Relaxed crystal structures

Ba4Bi5As2 (P2/m), relaxed in r2SCAN+rVV10:
{"group": "P2/m", "cell": {"a": 8.155, "b": 4.949, "c": 9.657, "beta": 96.38}, "sites": [["Ba", "2m", 0.2684, 0, 0.5823], ["Ba", "2m", 0.2864, 0, 0.1385], ["Bi", "1b", 0, 0.5, 0], ["Bi", "2n", 0.031, 0.5, 0.3334], ["Bi", "2n", 0.348, 0.5, 0.8616], ["As", "2n", 0.4234, 0.5, 0.3821]]}

BaHfAs2 (R-3m), relaxed in r2SCAN+rVV10:
{"group": "R-3m", "cell": {"a": 4.061, "c": 22.065}, "sites": [["Ba", "3a", 0, 0, 0], ["Hf", "3b", 0, 0, 0.5], ["As", "6c", 0, 0, 0.2326]]}

BaBe2As2 (P-3m1), relaxed in r2SCAN+rVV10:
{"group": "P-3m1", "cell": {"a": 3.986, "c": 7.436}, "sites": [["Ba", "1a", 0, 0, 0], ["Be", "2d", "1/3", "2/3", 0.615], ["As", "2d", "1/3", "2/3", 0.3025]]}

BaBe2As2 (I4/mcm), relaxed in r2SCAN+rVV10:
{"group": "I4/mcm", "cell": {"a": 7.337, "c": 8.632}, "sites": [["Ba", "4a", 0, 0, 0.25], ["Be", "8h", 0.3749, 0.8749, 0], ["As", "8h", 0.1685, 0.6685, 0]]}
